Relaxed point defects in MgCs6Ge8 (Pa-3)

Each is one defect in a periodic cell, named by the atoms that it adds and removes. Nearby atoms may have rearranged, and its site needn't be the most stable one. Unless it was free, the lattice is the bulk crystal's, which may come from another functional.

Cs in place of one Ge atom (Cs25Ge31Mg4, charge -1), relaxed in r2SCAN:
60
Lattice="13.6933 0 0 0 13.6933 0 0 0 13.6933" pbc="T T T"
Mg 6.818 6.864 0.082
Ge 4.325 7.852 0.589
Cs 10.395 2.385 0.754
Ge 0.7 2.531 0.799
Cs 10.31 9.202 0.756
Ge 6.367 9.479 1.045
Ge 2.732 2.475 2.292
Ge 1.264 0.427 2.379
Cs 0.691 10.432 2.51
Cs 6.18 3.603 2.599
Ge 4.364 9.402 2.557
Ge 5.904 7.418 2.664
Cs 2.361 6.124 3.344
Cs 9.307 6.108 3.531
Cs 11.46 13.058 3.472
Cs 4.402 12.993 3.556
Cs 13.233 3.291 4.232
Ge 7.854 0.481 4.347
Ge 12.685 7.336 4.322
Ge 9.415 2.443 4.439
Ge 11.194 9.356 4.423
Cs 7.564 10.324 4.531
Cs 3.451 2.483 5.941
Ge 7.388 2.572 5.921
Ge 13.218 9.4 5.905
Cs 3.405 9.287 6.182
Ge 11.134 7.841 6.433
Ge 9.422 0.942 6.451
Mg 13.681 6.82 6.847
Mg 6.844 0.045 6.92
Ge 2.546 5.86 7.317
Ge 4.286 12.735 7.3
Cs 10.346 4.363 7.572
Cs 10.332 11.288 7.62
Ge 0.489 4.265 7.834
Ge 6.356 11.235 8
Cs 6.113 3.501 9.224
Ge 2.498 4.358 9.336
Cs 0.575 10.197 9.325
Cs 1.802 0.698 9.434
Ge 0.975 6.354 9.41
Ge 4.232 11.293 9.363
Ge 5.667 13.356 9.472
Cs 4.481 7.557 10.15
Cs 9.185 0.623 10.379
Cs 11.201 7.468 10.355
Ge 12.597 13.108 11.134
Ge 7.752 6.349 11.222
Ge 9.213 4.304 11.269
Ge 11.057 11.093 11.257
Cs 12.94 3.462 11.372
Cs 7.445 10.339 11.384
Ge 13.122 11.077 12.727
Ge 7.17 4.254 12.753
Cs 3.078 10.871 12.92
Cs 3.092 4.765 12.995
Cs 4.203 0.911 13.136
Ge 9.297 5.76 13.315
Ge 11.133 12.666 13.257
Mg 0.219 0.015 13.575

Cs in place of one Ge atom (Cs25Ge31Mg4, charge +2, atomic moments summing to 0.3 μB), relaxed in r2SCAN:
60
Lattice="13.6933 0 0 0 13.6933 0 0 0 13.6933" pbc="T T T"
Mg 6.68 6.914 0.126
Cs 9.81 2.18 0.684
Ge 4.207 7.981 0.688
Ge 0.461 2.31 0.841
Cs 10.15 9.126 0.832
Ge 6.302 9.533 1.156
Ge 1.735 0.29 1.693
Ge 2.564 2.427 2.309
Cs 0.682 9.93 2.385
Cs 6.22 3.629 2.534
Ge 5.855 7.427 2.702
Ge 4.345 9.429 2.726
Cs 11.443 12.937 3.455
Cs 4.741 12.971 3.459
Cs 2.586 6.145 3.749
Cs 9.254 6.141 3.674
Ge 8.01 0.476 4.289
Cs 13.121 3.426 4.326
Ge 9.561 2.449 4.373
Ge 12.759 7.185 4.455
Ge 11.321 9.248 4.5
Cs 7.611 10.205 4.692
Ge 7.526 2.585 5.828
Ge 13.376 9.295 5.952
Cs 3.719 2.547 6.104
Ge 9.552 0.961 6.398
Cs 3.516 9.271 6.35
Ge 11.252 7.809 6.56
Mg 6.949 0.095 6.863
Mg 0.075 6.735 7.002
Ge 4.374 12.725 7.168
Cs 10.398 4.363 7.617
Ge 2.649 5.785 7.604
Cs 10.424 11.27 7.615
Ge 0.591 4.141 7.872
Ge 6.431 11.381 8.106
Cs 1.518 0.466 8.901
Cs 6.223 3.934 8.975
Ge 5.6 13.614 9.323
Ge 4.245 11.486 9.37
Ge 2.491 4.156 9.532
Cs 0.672 9.978 9.458
Ge 0.938 6.142 9.586
Cs 9.117 0.683 10.226
Cs 4.437 7.644 10.348
Cs 11.184 7.388 10.457
Ge 12.529 13.029 11.076
Cs 12.71 3.26 11.226
Ge 9.08 4.351 11.31
Ge 7.761 6.491 11.318
Ge 11.085 10.999 11.264
Cs 7.422 10.474 11.481
Cs 4.225 1.774 12.201
Ge 6.943 4.359 12.661
Ge 13.066 11.02 12.782
Cs 3.245 11.25 13.068
Cs 2.368 5.236 13.174
Ge 10.939 12.592 13.192
Ge 9.12 5.671 13.45
Mg 13.434 13.603 13.544

Mg in place of one Ge atom (Cs24Ge31Mg5, charge +2), relaxed in r2SCAN:
60
Lattice="13.6933 0 0 0 13.6933 0 0 0 13.6933" pbc="T T T"
Mg 6.894 6.91 0.016
Mg 13.379 13.603 0.114
Ge 4.362 7.991 0.438
Cs 9.942 2.261 0.703
Cs 10.369 9.131 0.764
Ge 6.486 9.448 1.115
Ge 0.246 2.319 1.18
Ge 2.609 2.308 2.327
Cs 6.176 3.405 2.384
Cs 0.715 10.068 2.389
Ge 5.84 7.312 2.541
Ge 4.397 9.377 2.513
Ge 0.929 0.423 2.56
Cs 2.444 6.125 3.402
Cs 4.582 12.924 3.437
Cs 9.248 6.127 3.485
Cs 11.241 12.926 3.537
Ge 7.884 0.458 4.331
Ge 12.727 7.268 4.311
Ge 9.359 2.505 4.399
Ge 11.241 9.293 4.376
Cs 12.943 3.432 4.634
Cs 7.572 10.128 4.597
Ge 7.332 2.558 5.862
Ge 13.273 9.358 5.856
Cs 3.572 2.519 6.073
Cs 3.451 9.236 6.129
Ge 9.441 1 6.404
Ge 11.165 7.818 6.396
Mg 6.897 0.018 6.883
Mg 0 6.814 6.884
Ge 4.362 12.681 7.223
Ge 2.53 5.813 7.316
Cs 10.366 11.28 7.519
Cs 10.121 4.497 7.611
Ge 0.442 4.287 7.948
Ge 6.462 11.202 7.972
Cs 6.098 3.405 9.348
Cs 0.757 10.155 9.277
Ge 4.326 11.226 9.265
Cs 1.924 0.656 9.395
Ge 2.514 4.348 9.365
Ge 1.059 6.393 9.444
Ge 5.712 13.335 9.398
Cs 4.64 7.572 9.985
Cs 9.19 0.723 10.264
Cs 11.284 7.503 10.287
Ge 7.884 6.415 11.174
Ge 11.322 11.165 11.152
Ge 12.633 13.318 11.219
Ge 9.29 4.331 11.255
Cs 7.594 10.406 11.403
Cs 12.96 3.625 11.46
Ge 7.241 4.354 12.707
Ge 13.255 11.146 12.716
Cs 3.343 4.893 12.902
Cs 3.572 11.265 12.902
Ge 10.993 12.564 13.193
Ge 9.41 5.802 13.275
Mg 2.858 1.306 13.649

Mg in place of one Ge atom (Cs24Ge31Mg5, charge +1, atomic moments summing to 0.2 μB), relaxed in r2SCAN:
60
Lattice="13.6933 0 0 0 13.6933 0 0 0 13.6933" pbc="T T T"
Mg 6.863 6.922 0.013
Mg 2.573 1.474 0.084
Ge 4.346 8.028 0.415
Cs 10.005 2.305 0.718
Cs 10.318 9.179 0.762
Ge 0.272 2.385 1.012
Ge 6.447 9.489 1.083
Cs 6.176 3.443 2.449
Cs 0.695 10.12 2.401
Ge 1.042 0.44 2.549
Ge 5.82 7.349 2.529
Ge 4.376 9.401 2.51
Ge 2.594 2.278 2.569
Cs 2.446 6.127 3.383
Cs 9.22 6.145 3.518
Cs 4.59 12.923 3.505
Cs 11.3 12.978 3.506
Ge 7.898 0.456 4.336
Ge 12.711 7.289 4.306
Ge 9.372 2.488 4.416
Ge 11.228 9.314 4.389
Cs 12.985 3.461 4.467
Cs 7.583 10.171 4.548
Ge 7.345 2.534 5.897
Ge 13.253 9.371 5.869
Cs 3.421 9.258 6.124
Cs 3.557 2.457 6.182
Ge 9.446 0.989 6.43
Ge 11.16 7.821 6.405
Mg 0.004 6.82 6.866
Mg 6.903 13.674 6.896
Ge 2.545 5.827 7.274
Ge 4.351 12.654 7.253
Cs 10.191 4.455 7.599
Cs 10.356 11.271 7.567
Ge 0.478 4.268 7.865
Ge 6.414 11.128 7.91
Ge 2.535 4.343 9.304
Cs 0.725 10.164 9.299
Ge 4.326 11.209 9.306
Cs 6.139 3.37 9.35
Ge 1.056 6.363 9.408
Ge 5.78 13.246 9.411
Cs 2.105 0.645 9.654
Cs 4.652 7.562 9.91
Cs 9.21 0.69 10.298
Cs 11.303 7.454 10.332
Ge 12.621 13.154 11.086
Ge 7.862 6.396 11.178
Ge 11.24 11.088 11.209
Cs 12.972 3.489 11.309
Ge 9.285 4.33 11.276
Cs 7.554 10.338 11.349
Ge 7.237 4.34 12.738
Ge 13.234 11.134 12.749
Cs 3.334 4.931 12.843
Cs 3.54 11.373 12.949
Ge 11.035 12.6 13.189
Ge 9.374 5.819 13.295
Mg 13.456 13.692 13.617

Ge in place of one Cs atom (Cs23Ge33Mg4, charge +1), relaxed in r2SCAN:
60
Lattice="13.6933 0 0 0 13.6933 0 0 0 13.6933" pbc="T T T"
Mg 6.878 6.886 0.055
Ge 2.424 1.097 0.396
Ge 4.297 7.864 0.516
Cs 10.096 2.399 0.726
Cs 10.256 9.218 0.79
Ge 0.373 2.554 0.947
Ge 6.376 9.42 1.087
Cs 0.661 9.969 2.329
Ge 1.023 0.335 2.431
Cs 6.219 3.483 2.429
Ge 2.532 2.477 2.454
Ge 5.848 7.29 2.599
Ge 4.352 9.307 2.569
Ge 0.167 2.507 3.463
Cs 9.373 6.081 3.514
Cs 2.36 6.108 3.578
Cs 4.481 12.851 3.57
Cs 11.28 13.042 3.636
Ge 7.761 0.377 4.296
Ge 9.259 2.391 4.324
Ge 12.707 7.336 4.366
Ge 11.238 9.377 4.414
Cs 7.565 10.099 4.598
Ge 7.219 2.517 5.792
Ge 13.276 9.465 5.876
Cs 3.333 2.475 6.21
Cs 3.457 9.278 6.2
Ge 9.282 0.972 6.391
Ge 11.192 7.916 6.456
Mg 6.762 0.013 6.874
Mg 0.056 6.894 6.886
Cs 10.679 4.245 7.149
Ge 4.215 12.702 7.342
Ge 2.637 5.939 7.402
Cs 10.282 11.337 7.577
Ge 0.58 4.351 7.849
Ge 6.316 11.194 7.938
Cs 6.242 3.684 9.103
Cs 0.692 10.275 9.27
Ge 2.549 4.427 9.403
Ge 4.281 11.273 9.404
Ge 5.731 13.326 9.43
Ge 1.041 6.439 9.46
Cs 2.226 0.746 9.985
Cs 11.234 7.545 10.236
Cs 4.533 7.648 10.186
Cs 9.103 0.797 10.292
Ge 12.557 13.286 11.132
Cs 12.92 3.612 11.203
Ge 9.314 4.439 11.165
Ge 7.847 6.471 11.208
Ge 11.167 11.22 11.221
Cs 7.504 10.386 11.365
Ge 7.308 4.328 12.678
Ge 13.166 11.139 12.695
Cs 3.541 4.614 12.901
Cs 3.491 11.258 13.024
Ge 9.416 5.841 13.259
Ge 11.016 12.675 13.266
Mg 13.491 13.621 13.617

Ge in place of one Cs atom (Cs23Ge33Mg4, charge +3), relaxed in r2SCAN:
60
Lattice="13.6933 0 0 0 13.6933 0 0 0 13.6933" pbc="T T T"
Mg 6.853 6.902 0.053
Ge 2.444 1.131 0.256
Ge 4.29 7.89 0.498
Cs 10.076 2.382 0.768
Cs 10.224 9.272 0.811
Ge 0.382 2.513 0.945
Ge 6.372 9.431 1.104
Ge 1.167 0.26 2.326
Cs 0.672 9.977 2.265
Ge 2.614 2.444 2.351
Cs 6.213 3.568 2.437
Ge 5.863 7.32 2.607
Ge 4.304 9.287 2.556
Ge 0.302 2.374 3.449
Cs 4.603 12.841 3.441
Cs 2.33 6.053 3.496
Cs 9.42 6.084 3.499
Cs 11.405 13.073 3.696
Ge 7.831 0.407 4.339
Ge 9.317 2.386 4.414
Ge 12.749 7.421 4.382
Ge 11.21 9.376 4.451
Cs 7.575 10.056 4.611
Ge 7.11 2.474 5.792
Ge 13.342 9.482 5.888
Cs 3.205 2.345 6.153
Cs 3.491 9.182 6.169
Ge 9.23 1.174 6.579
Ge 11.225 8.072 6.564
Mg 0.047 6.898 6.894
Mg 6.763 13.678 6.893
Ge 4.253 12.598 7.249
Cs 10.509 4.461 7.298
Ge 2.585 5.82 7.3
Cs 10.367 11.502 7.622
Ge 0.489 4.334 7.822
Ge 6.353 11.163 7.914
Cs 6.214 3.666 9.122
Cs 0.679 10.267 9.316
Ge 2.546 4.435 9.354
Ge 0.983 6.37 9.442
Ge 4.251 11.294 9.375
Ge 5.754 13.258 9.431
Cs 2.207 0.74 9.936
Cs 4.526 7.648 10.093
Cs 11.271 7.577 10.383
Cs 9.042 0.802 10.474
Ge 12.538 13.273 11.111
Cs 12.881 3.5 11.195
Ge 9.325 4.464 11.204
Ge 7.804 6.458 11.205
Ge 11.129 11.226 11.247
Cs 7.523 10.326 11.366
Ge 7.268 4.345 12.681
Ge 13.151 11.131 12.681
Cs 3.485 4.661 12.864
Cs 3.489 11.284 13.009
Ge 9.383 5.842 13.29
Ge 11.031 12.695 13.286
Mg 13.514 13.614 13.575

Ge in place of one Cs atom (Cs23Ge33Mg4, charge -1), relaxed in r2SCAN:
60
Lattice="13.6933 0 0 0 13.6933 0 0 0 13.6933" pbc="T T T"
Ge 4.318 7.892 0.321
Ge 2.688 0.865 0.374
Cs 10.333 9.226 0.744
Ge 0.689 2.555 0.949
Cs 10.661 2.555 0.923
Ge 6.508 9.264 0.997
Cs 6.297 2.719 2.043
Cs 0.984 10.483 2.069
Ge 2.717 2.364 2.38
Ge 5.735 7.148 2.422
Ge 4.43 9.28 2.409
Ge 1.112 0.464 2.494
Cs 8.799 5.709 3.354
Cs 2.407 5.816 3.366
Cs 4.481 12.874 3.507
Cs 11.589 13.015 3.867
Ge 11.314 9.046 4.34
Ge 7.924 0.08 4.389
Ge 9.271 2.2 4.351
Ge 0.057 8.131 4.385
Cs 7.617 9.932 4.535
Ge 11.898 6.506 4.819
Ge 7.089 2.309 5.606
Cs 3.288 9.241 6.036
Cs 2.684 2.184 6.062
Ge 12.951 9.727 6.209
Ge 9.199 0.982 6.533
Ge 10.981 8.054 6.706
Mg 13.661 6.946 6.944
Mg 6.704 13.58 6.853
Cs 10.41 4.275 7.325
Ge 2.517 5.825 7.324
Ge 4.157 12.648 7.368
Ge 6.223 11.024 7.789
Cs 10.15 11.44 7.752
Ge 0.41 4.369 7.904
Cs 6.152 3.478 8.988
Ge 4.252 11.095 9.328
Ge 2.471 4.346 9.355
Cs 0.687 10.306 9.404
Ge 5.791 13.08 9.42
Ge 1.035 6.42 9.46
Cs 4.472 7.484 10.137
Cs 2.364 0.687 10.244
Cs 11.304 7.544 10.387
Cs 9.04 0.706 10.582
Ge 9.387 4.331 11.106
Ge 7.848 6.304 11.083
Cs 7.538 10.106 11.181
Ge 12.578 13.306 11.169
Cs 13.015 3.499 11.305
Ge 11.096 11.285 11.329
Ge 7.376 4.183 12.607
Ge 13.217 11.207 12.654
Cs 3.493 4.43 12.948
Cs 3.774 11.349 12.931
Ge 9.419 5.783 13.164
Ge 11.189 12.747 13.385
Mg 6.848 6.752 13.61
Mg 0.084 0.04 13.651

Ge in place of one Cs atom (Cs23Ge33Mg4, charge -3), relaxed in r2SCAN:
60
Lattice="13.6933 0 0 0 13.6933 0 0 0 13.6933" pbc="T T T"
Mg 6.891 6.793 0.008
Ge 4.3 7.838 0.31
Ge 2.76 0.761 0.41
Ge 0.897 2.584 0.725
Cs 10.648 9.083 0.738
Ge 6.401 9.256 1.117
Cs 11.428 3.578 1.9
Cs 6.389 3.065 2.202
Ge 2.794 2.38 2.329
Ge 4.242 9.19 2.422
Ge 1.04 0.615 2.47
Ge 5.596 7.078 2.467
Cs 0.712 10.602 2.485
Cs 2.001 5.848 3.275
Cs 4.384 12.833 3.474
Cs 11.302 13.179 3.546
Ge 12.834 7.786 3.597
Cs 8.844 6.246 3.698
Ge 7.735 0.204 4.425
Ge 11.075 9.475 4.385
Ge 9.131 2.311 4.481
Cs 7.488 10.099 4.514
Ge 12.074 5.697 4.838
Ge 7.007 2.342 5.807
Ge 13.183 9.334 5.772
Cs 3.015 2.268 6.041
Cs 3.277 9.135 6.074
Ge 11.042 7.716 6.276
Ge 9.144 0.919 6.559
Mg 0.019 6.655 6.62
Mg 6.665 13.549 6.938
Ge 2.636 5.744 7.29
Ge 4.14 12.578 7.421
Cs 10.564 4.17 7.451
Cs 10.221 11.153 7.508
Ge 0.622 4.202 7.914
Ge 6.213 10.98 7.91
Cs 6.21 3.564 9.096
Cs 0.6 10.284 9.128
Ge 1.047 6.409 9.295
Ge 4.214 11.082 9.423
Ge 2.611 4.429 9.467
Ge 5.755 13.066 9.493
Cs 4.512 7.49 10.146
Cs 11.302 7.528 10.144
Cs 2.384 0.756 10.254
Cs 9.116 0.728 10.635
Ge 9.409 4.412 11.137
Ge 12.671 13.262 11.12
Ge 7.907 6.424 11.166
Cs 13.009 3.512 11.266
Ge 11.186 11.235 11.255
Cs 7.54 10.242 11.406
Ge 7.399 4.255 12.615
Ge 13.293 11.177 12.627
Cs 3.655 4.409 12.968
Cs 3.383 11.129 12.961
Ge 9.455 5.79 13.245
Ge 11.227 12.712 13.304
Mg 0.082 0.051 13.635

Ge in place of one Cs atom (Cs23Ge33Mg4, charge +2, atomic moments summing to 0.4 μB), relaxed in r2SCAN:
60
Lattice="13.6933 0 0 0 13.6933 0 0 0 13.6933" pbc="T T T"
Mg 6.865 6.891 0.053
Ge 2.422 1.099 0.382
Ge 4.284 7.863 0.517
Cs 10.085 2.398 0.707
Cs 10.244 9.235 0.778
Ge 0.359 2.531 0.972
Ge 6.365 9.417 1.094
Cs 0.663 9.937 2.277
Ge 1.062 0.305 2.428
Ge 2.545 2.469 2.442
Cs 6.198 3.515 2.412
Ge 5.844 7.292 2.603
Ge 4.329 9.299 2.565
Ge 0.202 2.455 3.488
Cs 9.375 6.068 3.495
Cs 4.489 12.832 3.535
Cs 2.365 6.085 3.556
Cs 11.325 13.017 3.64
Ge 7.769 0.375 4.297
Ge 9.278 2.342 4.315
Ge 12.728 7.344 4.367
Ge 11.212 9.34 4.418
Cs 7.552 10.061 4.591
Ge 7.203 2.491 5.805
Ge 13.291 9.45 5.869
Cs 3.292 2.444 6.195
Cs 3.463 9.245 6.187
Ge 9.268 1.035 6.451
Ge 11.194 7.948 6.487
Mg 0.059 6.896 6.891
Mg 6.757 13.689 6.878
Cs 10.668 4.293 7.154
Ge 4.23 12.664 7.309
Ge 2.631 5.911 7.366
Cs 10.298 11.363 7.59
Ge 0.561 4.356 7.861
Ge 6.323 11.181 7.923
Cs 6.252 3.722 9.103
Cs 0.689 10.298 9.28
Ge 2.572 4.465 9.394
Ge 4.279 11.314 9.417
Ge 5.758 13.312 9.429
Ge 1.023 6.438 9.452
Cs 2.226 0.773 9.983
Cs 4.53 7.674 10.184
Cs 9.111 0.817 10.334
Cs 11.237 7.559 10.271
Ge 12.561 13.298 11.126
Cs 12.912 3.604 11.229
Ge 9.316 4.453 11.177
Ge 7.839 6.482 11.207
Ge 11.17 11.233 11.216
Cs 7.528 10.387 11.391
Ge 7.292 4.343 12.672
Ge 13.168 11.149 12.688
Cs 3.518 4.621 12.906
Cs 3.481 11.261 13.039
Ge 9.405 5.851 13.266
Ge 11.021 12.687 13.262
Mg 13.495 13.63 13.609

Ge in place of one Cs atom (Cs23Ge33Mg4, charge -2, atomic moments summing to 0.4 μB), relaxed in r2SCAN:
60
Lattice="13.6933 0 0 0 13.6933 0 0 0 13.6933" pbc="T T T"
Mg 6.881 6.782 0.012
Ge 4.293 7.834 0.333
Ge 2.747 0.775 0.407
Ge 0.866 2.577 0.697
Cs 10.531 9.084 0.761
Ge 6.405 9.29 1.043
Cs 11.541 3.751 1.993
Cs 6.399 2.929 2.099
Ge 2.752 2.41 2.32
Ge 4.274 9.268 2.388
Cs 0.767 10.58 2.4
Ge 1.015 0.625 2.457
Ge 5.647 7.171 2.486
Cs 2.206 5.907 3.303
Cs 4.383 12.888 3.45
Cs 11.306 13.113 3.517
Ge 12.924 7.746 3.583
Cs 8.641 6.069 3.975
Ge 7.763 0.212 4.4
Ge 9.175 2.295 4.446
Ge 11.046 9.264 4.433
Cs 7.469 10.165 4.435
Ge 11.972 5.852 4.93
Ge 13.184 9.385 5.712
Ge 7.044 2.36 5.769
Cs 2.994 2.278 6.032
Cs 3.367 9.159 6.041
Ge 9.17 0.922 6.536
Ge 11.11 7.77 6.525
Mg 0.068 6.816 6.719
Mg 6.685 13.567 6.909
Ge 2.613 5.8 7.276
Ge 4.162 12.588 7.369
Cs 10.497 4.146 7.528
Cs 10.215 11.195 7.533
Ge 0.528 4.292 7.842
Ge 6.239 10.991 7.854
Cs 6.195 3.486 9.106
Cs 0.587 10.306 9.09
Ge 1.062 6.402 9.344
Ge 2.557 4.37 9.355
Ge 4.228 11.062 9.352
Ge 5.757 13.054 9.455
Cs 2.387 0.703 10.249
Cs 4.507 7.475 10.169
Cs 11.384 7.501 10.375
Cs 9.077 0.697 10.725
Ge 12.654 13.241 11.118
Cs 12.964 3.429 11.227
Ge 9.38 4.382 11.153
Ge 7.918 6.422 11.171
Cs 7.554 10.208 11.327
Ge 11.188 11.203 11.251
Ge 7.333 4.255 12.582
Ge 13.31 11.145 12.599
Cs 3.588 4.423 12.906
Cs 3.442 11.153 12.908
Ge 9.414 5.728 13.279
Ge 11.24 12.664 13.308
Mg 0.078 0.029 13.624

Ge in place of one Mg atom (Cs24Ge33Mg3, charge -2, atomic moments summing to 0.7 μB), relaxed in r2SCAN:
60
Lattice="13.6933 0 0 0 13.6933 0 0 0 13.6933" pbc="T T T"
Ge 0.008 -0.001 0.002
Ge 4.326 7.936 0.412
Ge 2.64 1.151 0.617
Cs 10.312 9.204 0.594
Cs 10.48 2.274 0.662
Ge 6.426 9.443 0.992
Ge 0.616 2.65 1.122
Cs 0.647 10.463 2.292
Cs 6.224 3.339 2.383
Ge 5.837 7.351 2.526
Ge 4.378 9.403 2.45
Ge 1.137 0.649 2.642
Ge 2.705 2.744 2.692
Cs 2.385 6.24 3.344
Cs 11.413 13.026 3.259
Cs 4.471 13.113 3.371
Cs 9.239 6.112 3.457
Ge 7.916 0.432 4.316
Ge 12.693 7.284 4.256
Ge 11.207 9.311 4.314
Ge 9.413 2.448 4.379
Cs 7.558 10.269 4.433
Cs 13.103 3.415 4.461
Ge 7.366 2.539 5.842
Ge 13.242 9.378 5.782
Cs 3.403 9.291 6.109
Cs 3.382 2.414 6.201
Ge 9.44 0.976 6.418
Ge 11.153 7.833 6.354
Mg 0.002 6.846 6.845
Mg 6.85 13.692 6.846
Ge 2.545 5.859 7.335
Ge 4.258 12.717 7.276
Cs 10.314 11.277 7.488
Cs 10.295 4.403 7.581
Ge 6.331 11.151 7.849
Ge 0.456 4.314 7.905
Cs 0.595 10.282 9.223
Cs 6.141 3.421 9.257
Ge 4.285 11.245 9.313
Ge 2.491 4.381 9.375
Ge 1.003 6.407 9.433
Ge 5.785 13.257 9.377
Cs 4.459 7.578 10.232
Cs 9.231 0.577 10.324
Cs 2.291 0.666 10.439
Cs 11.316 7.455 10.352
Ge 10.993 10.951 10.997
Ge 12.567 13.042 11.051
Ge 9.32 4.288 11.24
Ge 7.863 6.34 11.164
Cs 7.474 10.348 11.306
Cs 13.051 3.225 11.393
Ge 13.08 11.033 12.565
Ge 7.272 4.248 12.698
Cs 3.221 11.414 13.027
Cs 3.384 4.489 13.096
Ge 11.065 12.539 13.078
Ge 9.373 5.754 13.279
Mg 6.849 6.846 13.692

Ge in place of one Mg atom (Cs24Ge33Mg3, charge -1, atomic moments summing to 0.4 μB), relaxed in r2SCAN:
60
Lattice="13.6933 0 0 0 13.6933 0 0 0 13.6933" pbc="T T T"
Mg 6.849 6.845 -0.001
Ge 0.014 13.689 0.004
Ge 4.323 7.931 0.412
Ge 2.622 1.198 0.511
Cs 10.363 2.3 0.672
Cs 10.286 9.153 0.659
Ge 0.631 2.692 1.043
Ge 6.417 9.444 0.994
Cs 0.645 10.38 2.333
Cs 6.203 3.361 2.391
Ge 1.087 0.628 2.539
Ge 5.836 7.348 2.525
Ge 4.369 9.39 2.455
Ge 2.661 2.657 2.651
Cs 2.391 6.21 3.335
Cs 11.38 13 3.318
Cs 4.463 13.068 3.376
Cs 9.222 6.119 3.491
Ge 7.899 0.431 4.311
Ge 12.695 7.284 4.27
Ge 11.202 9.307 4.329
Ge 9.391 2.452 4.367
Cs 7.554 10.25 4.444
Cs 13.06 3.395 4.462
Ge 7.351 2.541 5.837
Ge 13.238 9.382 5.799
Cs 3.419 9.273 6.114
Cs 3.379 2.406 6.213
Ge 9.43 0.984 6.408
Ge 11.153 7.838 6.371
Mg 6.848 -0.001 6.846
Mg 0.001 6.847 6.845
Ge 2.544 5.855 7.319
Ge 4.267 12.709 7.285
Cs 10.316 11.285 7.478
Cs 10.277 4.421 7.576
Ge 0.46 4.309 7.888
Ge 6.346 11.151 7.853
Cs 6.145 3.438 9.248
Cs 0.637 10.302 9.22
Ge 4.307 11.239 9.323
Ge 2.494 4.384 9.36
Ge 1.001 6.406 9.419
Ge 5.8 13.258 9.381
Cs 4.475 7.572 10.197
Cs 9.238 0.62 10.318
Cs 2.324 0.692 10.383
Cs 11.309 7.489 10.362
Ge 11.031 11.044 11.039
Ge 9.331 4.302 11.236
Ge 7.864 6.344 11.167
Ge 12.619 13.063 11.156
Cs 13.049 3.308 11.348
Cs 7.49 10.328 11.3
Ge 13.071 10.987 12.632
Ge 7.283 4.248 12.697
Cs 3.412 4.54 13.031
Cs 3.335 11.385 13.016
Ge 11.094 12.49 13.189
Ge 9.377 5.76 13.28

Ge in place of one Mg atom (Cs24Ge33Mg3, charge -3, atomic moments summing to 0.9 μB), relaxed in r2SCAN:
60
Lattice="13.6933 0 0 0 13.6933 0 0 0 13.6933" pbc="T T T"
Mg 6.844 6.852 0.004
Ge 4.322 7.985 0.348
Ge 2.615 1.185 0.645
Cs 10.331 9.132 0.627
Cs 10.475 2.274 0.657
Ge 6.427 9.454 0.994
Ge 0.633 2.734 1.162
Cs 0.657 10.526 2.327
Cs 6.233 3.376 2.409
Ge 4.364 9.407 2.425
Ge 5.793 7.348 2.507
Ge 1.092 0.7 2.657
Ge 2.701 2.755 2.735
Cs 11.36 13.014 3.207
Cs 2.403 6.29 3.37
Cs 4.428 13.113 3.426
Cs 9.164 6.116 3.572
Ge 12.697 7.294 4.227
Ge 7.911 0.359 4.305
Ge 9.381 2.402 4.339
Ge 11.236 9.337 4.326
Cs 13.058 3.426 4.51
Cs 7.521 10.161 4.51
Ge 7.351 2.51 5.808
Ge 13.312 9.364 5.755
Cs 3.527 9.234 6.139
Cs 3.383 2.45 6.252
Ge 11.165 7.848 6.345
Ge 9.435 0.938 6.383
Mg 13.689 6.844 6.847
Mg 6.834 0 6.85
Ge 2.514 5.837 7.35
Ge 4.24 12.735 7.302
Cs 10.302 11.239 7.454
Cs 10.158 4.443 7.556
Ge 6.332 11.188 7.912
Ge 0.366 4.331 7.962
Cs 6.155 3.545 9.199
Cs 0.615 10.258 9.22
Ge 2.445 4.369 9.382
Ge 4.292 11.292 9.362
Ge 5.737 13.352 9.39
Ge 0.99 6.415 9.468
Cs 4.529 7.588 10.124
Cs 9.223 0.595 10.247
Cs 11.257 7.391 10.28
Cs 2.271 0.679 10.458
Ge 10.997 10.912 10.973
Ge 12.545 13.016 11.033
Ge 7.883 6.349 11.195
Ge 9.316 4.292 11.272
Cs 7.451 10.358 11.319
Cs 13.036 3.22 11.415
Ge 13.064 11.036 12.586
Ge 7.263 4.245 12.714
Cs 3.198 11.439 13.046
Ge 10.997 12.514 13.03
Cs 3.388 4.545 13.071
Ge 9.367 5.718 13.345
Ge 13.627 0.004 13.675
